Relaxed point defects in Hf3Ti2Ge3 (P63/mcm)

Each is one defect in a periodic cell, named by the atoms that it adds and removes. Nearby atoms may have rearranged, and its site needn't be the most stable one. Unless it was free, the lattice is the bulk crystal's, which may come from another functional.

One interstitial H atom (Ge12HHf12Ti8, net moment 0.7 μB), relaxed in r2SCAN with the lattice free:
33
Lattice="3.9043 6.7625 0 3.9043 -6.7625 0 0 0 -10.6648" pbc="T T T"
Ti 3.911 -2.245 -10.633
H 0.006 0.009 -10.633
Ti 3.911 2.263 -10.633
Hf 2.92 -5.039 -9.292
Ge 1.548 -2.662 -9.299
Hf 1.987 0.009 -9.292
Ge 4.732 0.009 -9.299
Ge 1.548 2.679 -9.299
Hf 2.92 5.056 -9.292
Ti 3.911 -2.245 -7.97
Ti 3.911 2.263 -7.97
Ge 2.365 -4.077 -6.631
Hf 0.986 -1.688 -6.631
Ge 3.097 0.009 -6.631
Hf 5.856 0.009 -6.631
Hf 0.986 1.705 -6.631
Ge 2.365 4.094 -6.631
Ti 3.911 -2.245 -5.3
Ti 3.911 2.263 -5.3
Hf 2.931 -5.058 -3.969
Ge 1.552 -2.668 -3.969
Hf 1.965 0.009 -3.969
Ge 4.724 0.009 -3.969
Ge 1.552 2.686 -3.969
Hf 2.931 5.075 -3.969
Ti 3.911 -2.245 -2.631
Ti 3.911 2.263 -2.631
Ge 2.369 -4.083 -1.301
Hf 0.996 -1.706 -1.308
Ge 3.09 0.009 -1.301
Hf 5.835 0.009 -1.308
Hf 0.996 1.724 -1.308
Ge 2.369 4.101 -1.301

One Hf vacancy (Ge18Hf17Ti12), relaxed in r2SCAN:
47
Lattice="7.8064 0 -5.3321 -3.9032 6.7605 -5.3321 3.9032 6.7605 5.3321" pbc="T T T"
Ge 6.258 2.682 -6.65
Hf 4.872 5.1 -6.665
Ge -0.816 6.761 -6.684
Hf 1.951 6.761 -6.663
Hf 4.872 8.421 -6.665
Ge 6.258 10.839 -6.65
Ti 0 4.525 -5.346
Ti 0 8.996 -5.346
Hf 6.83 1.653 -3.998
Ge 1.53 2.685 -3.991
Ge 5.453 4.074 -4.005
Hf 2.926 5.079 -3.999
Ge 0.798 6.761 -4.001
Hf 5.855 6.761 -3.968
Ge 8.612 6.761 -4.008
Hf 2.926 8.442 -3.999
Ge 5.453 9.447 -4.005
Ge 1.53 10.836 -3.991
Hf 6.83 11.868 -3.998
Ti 3.899 2.255 -2.671
Ti 7.819 4.482 -2.672
Ti 7.819 9.039 -2.672
Ti 3.899 11.266 -2.671
Ti -0.003 4.532 -2.648
Ti -0.003 8.989 -2.648
Hf 0.959 1.661 -1.326
Ge 6.259 2.668 -1.335
Ge 2.356 4.081 -1.344
Hf 4.877 5.064 -1.333
Ge -0.802 6.761 -1.296
Hf 1.957 6.761 -1.337
Ge 6.99 6.761 -1.335
Hf 9.76 6.761 -1.338
Hf 4.877 8.457 -1.333
Ge 2.356 9.44 -1.344
Ge 6.259 10.853 -1.335
Hf 0.959 11.86 -1.326
Ti 0.018 4.479 0.02
Ti 7.797 4.504 -0.006
Ti 0.018 9.042 0.02
Ti 7.797 9.017 -0.006
Ge 1.577 2.55 1.338
Hf 2.903 5.047 1.335
Hf 5.82 6.761 1.305
Ge 8.579 6.761 1.34
Hf 2.903 8.474 1.335
Ge 1.577 10.971 1.338

One Ti vacancy (Ge18Hf18Ti11, net moment 1.2 μB), relaxed in r2SCAN:
47
Lattice="7.8064 0 -5.3321 -3.9032 6.7605 -5.3321 3.9032 6.7605 5.3321" pbc="T T T"
Ge 6.269 2.686 -6.66
Hf 4.877 5.066 -6.669
Ge -0.811 6.762 -6.662
Hf 1.96 6.758 -6.666
Hf 4.893 8.453 -6.662
Ge 6.262 10.854 -6.665
Ti 3.91 2.257 -5.332
Ti 0 4.507 -5.311
Hf 6.826 1.691 -3.996
Ge 1.537 2.67 -3.999
Ge 5.46 4.086 -4.004
Hf 2.932 5.057 -4.002
Ge 8.614 6.749 -4.004
Hf -1.942 6.771 -4.002
Ge 0.822 6.757 -3.999
Hf 5.858 6.764 -3.996
Hf 2.934 8.445 -3.998
Ge 5.451 9.438 -4.002
Ge 1.545 10.842 -4.002
Hf 6.832 11.839 -3.998
Ti 3.903 2.259 -2.666
Ti 7.806 4.507 -2.736
Ti -0.004 9.011 -2.666
Ti 7.811 9.011 -2.666
Ti 3.903 11.268 -2.666
Ti 0 4.507 -2.596
Hf 0.981 1.691 -1.336
Ge 6.269 2.67 -1.333
Ge 2.346 4.086 -1.328
Hf 4.874 5.057 -1.33
Ge -0.808 6.749 -1.328
Hf 1.949 6.764 -1.336
Ge 6.985 6.757 -1.333
Hf 9.749 6.771 -1.33
Hf 4.872 8.445 -1.334
Ge 2.355 9.438 -1.33
Ge 6.262 10.842 -1.33
Hf 0.974 11.839 -1.334
Ti 3.896 2.257 0
Ti 7.806 4.507 -0.022
Ti 0 9.006 0
Ge 1.538 2.686 1.328
Hf 2.929 5.066 1.336
Hf 5.847 6.758 1.334
Ge 8.617 6.762 1.33
Hf 2.913 8.453 1.33
Ge 1.544 10.854 1.333

One Ge vacancy (Ge17Hf18Ti12, net moment 1.2 μB), relaxed in r2SCAN:
47
Lattice="7.8064 0 -5.3321 -3.9032 6.7605 -5.3321 3.9032 6.7605 5.3321" pbc="T T T"
Ge 6.262 2.68 -6.671
Hf 4.874 5.078 -6.67
Hf 1.954 6.761 -6.69
Hf 4.874 8.443 -6.67
Ge 6.262 10.842 -6.671
Ge -0.8 6.761 -6.633
Ti 0.008 4.528 -5.336
Ti 7.802 4.5 -5.324
Ti 0.008 8.993 -5.336
Ti 7.802 9.021 -5.324
Hf 6.832 1.695 -4.002
Ge 1.542 2.69 -4.002
Ge 5.414 4.093 -4.001
Hf 2.877 5.146 -4
Hf -1.881 6.761 -3.996
Hf 5.877 6.761 -4.018
Ge 8.624 6.761 -3.986
Hf 2.877 8.375 -4
Ge 5.414 9.428 -4.001
Ge 1.542 10.831 -4.002
Hf 6.832 11.826 -4.002
Ti 3.893 2.26 -2.671
Ti 0.01 4.531 -2.664
Ti 7.799 4.5 -2.668
Ti 0.01 8.99 -2.664
Ti 7.799 9.021 -2.668
Ti 3.893 11.261 -2.671
Ge -0.795 6.761 -1.364
Hf 0.975 1.694 -1.334
Ge 6.255 2.66 -1.331
Ge 2.36 4.095 -1.333
Hf 4.884 5.067 -1.332
Hf 1.958 6.761 -1.305
Ge 6.989 6.761 -1.337
Hf 9.762 6.761 -1.338
Hf 4.884 8.454 -1.332
Ge 2.36 9.426 -1.333
Ge 6.255 10.861 -1.331
Hf 0.975 11.827 -1.334
Ti 7.796 4.5 -0.01
Ti 7.796 9.021 -0.01
Ge 1.554 2.662 1.332
Hf 2.926 5.064 1.331
Hf 5.859 6.761 1.343
Ge 8.62 6.761 1.316
Hf 2.926 8.457 1.331
Ge 1.554 10.859 1.332

One interstitial O atom (Ge18Hf18OTi12), relaxed in r2SCAN with the lattice free:
49
Lattice="7.7974 0 5.3258 -3.8987 6.7528 5.3258 -3.8987 -6.7528 5.3258" pbc="T T T"
Hf -0.961 -1.67 1.318
Hf 1.931 0 1.318
Hf -0.961 1.669 1.318
O 0.003 0 2.646
Ge -1.554 -2.696 3.993
Hf 0.967 -1.67 3.973
Hf -1.925 0 3.973
Ge 3.116 0 3.993
Hf 0.967 1.669 3.973
Ge -1.554 2.696 3.993
Ge -2.339 -4.057 6.624
Ge 1.547 -2.674 6.638
Hf -0.968 -1.682 6.632
Ge -3.085 0 6.638
Hf 1.945 0 6.632
Ge 4.687 0 6.624
Hf -0.968 1.682 6.632
Ge 1.547 2.674 6.638
Ge -2.339 4.057 6.624
Ti -0.012 -4.511 7.971
Ti -3.896 -2.269 7.971
Ti 3.917 -2.242 7.971
Ti 3.917 2.242 7.971
Ti -3.896 2.268 7.971
Ti -0.012 4.51 7.971
Ge 2.358 -4.079 9.305
Ge -1.544 -2.679 9.298
Hf 0.979 -1.691 9.3
Ge -4.707 0 9.305
Hf -1.95 0 9.3
Ge 3.096 0 9.298
Hf 0.979 1.691 9.3
Ge -1.544 2.678 9.298
Ge 2.358 4.078 9.305
Ti 0.003 -4.49 10.634
Ti -3.885 -2.245 10.634
Ti 3.891 -2.245 10.634
Ti -3.885 2.244 10.634
Ti 3.891 2.244 10.634
Ti 0.003 4.489 10.634
Ge 1.549 -2.679 11.97
Hf -0.973 -1.691 11.968
Ge -3.09 0 11.97
Hf 1.955 0 11.968
Hf -0.973 1.691 11.968
Ge 1.549 2.678 11.97
Hf 0.974 -1.682 14.636
Hf -1.94 0 14.636
Hf 0.974 1.682 14.636

One interstitial N atom (Ge18Hf18NTi12), relaxed in r2SCAN with the lattice free:
49
Lattice="7.7947 0 5.3306 -3.8974 6.7504 5.3306 -3.8974 -6.7504 5.3306" pbc="T T T"
Hf -0.928 -1.613 1.342
Hf 1.91 0.025 1.342
Hf -0.928 1.664 1.342
N 0.018 0.025 2.648
Ge -1.543 -2.678 4.002
Hf 0.964 -1.613 3.954
Hf -1.875 0.025 3.954
Ge 3.139 0.025 4.002
Hf 0.964 1.664 3.954
Ge -1.543 2.729 4.002
Ge -2.319 -4.022 6.625
Ge 1.56 -2.647 6.643
Hf -0.951 -1.652 6.643
Ge -3.068 0.025 6.643
Hf 1.955 0.025 6.643
Ge 4.691 0.025 6.625
Hf -0.951 1.703 6.643
Ge 1.56 2.698 6.643
Ge -2.319 4.072 6.625
Ti 0 -4.485 7.979
Ti -3.88 -2.245 7.979
Ti 3.932 -2.215 7.979
Ti -3.88 2.295 7.979
Ti 3.932 2.265 7.979
Ti 0 4.536 7.979
Ge 2.372 -4.053 9.314
Ge -1.532 -2.658 9.304
Hf -6.808 -1.652 9.315
Hf 0.992 -1.663 9.312
Ge -4.691 0.025 9.314
Hf -1.932 0.025 9.312
Ge 3.116 0.025 9.304
Hf -6.808 1.703 9.315
Hf 0.992 1.713 9.312
Ge -1.532 2.708 9.304
Ge 2.372 4.103 9.314
Ti 0.018 -4.458 10.644
Ti -3.865 -2.217 10.644
Ti 3.901 -2.217 10.644
Ti -3.865 2.267 10.644
Ti 3.901 2.267 10.644
Ti 0.018 4.509 10.644
Ge 1.567 -2.658 11.984
Hf -0.957 -1.663 11.976
Ge -3.081 0.025 11.984
Hf 1.967 0.025 11.976
Hf -0.957 1.713 11.976
Ge 1.567 2.708 11.984
Hf -1.92 0.025 14.645
